Relaxed surfaces of ZrTiN2 (P4/mmm)

Miller indices refer to the conventional cell with roughly a = 3.1 Å, c = 4.4 Å. A slab's termination, or an adsorbate's site, needn't be the most stable one. Unless it was free, the lattice is the bulk crystal's, which may come from another functional.

A (110) slab (14 N, 7 Ti and 7 Zr atoms), relaxed in r2SCAN:
28
Lattice="4.4272 0 0 0 4.4422 0 0 0 28.3267" pbc="T T F"
N 0 0 7.443
N 2.214 2.221 7.545
Zr 0 2.221 7.555
Ti 2.214 0 7.739
Zr 0 0 9.75
N 2.214 0 9.737
N 0 2.221 9.672
Ti 2.214 2.221 9.78
Ti 2.214 0 11.87
Zr 0 2.221 11.936
N 0 0 11.966
N 2.214 2.221 11.973
Zr 0 0 14.163
N 2.214 0 14.163
N 0 2.221 14.163
Ti 2.214 2.221 14.163
N 0 0 16.361
Zr 0 2.221 16.391
N 2.214 2.221 16.354
Ti 2.214 0 16.457
Ti 2.214 2.221 18.547
Zr 0 0 18.577
N 2.214 0 18.589
N 0 2.221 18.655
Ti 2.214 0 20.588
Zr 0 2.221 20.771
N 2.214 2.221 20.782
N 0 0 20.884

A (001) slab (8 N, 4 Ti and 4 Zr atoms), relaxed in r2SCAN with the first 8 atoms held:
16
Lattice="3.1411 0 0 0 3.1411 0 0 0 30.4952" pbc="T T F"
N 0 0 11.927
Ti 1.571 1.571 11.927
Zr 0 0 14.141
N 1.571 1.571 14.141
N 0 0 16.354
Ti 1.571 1.571 16.354
Zr 0 0 18.568
N 1.571 1.571 18.568
N 0 0 7.468
Ti 1.571 1.571 7.643
Zr 0 0 9.726
N 1.571 1.571 9.712
N 0 0 20.797
Ti 1.571 1.571 20.762
Zr 0 0 22.889
N 1.571 1.571 23.041
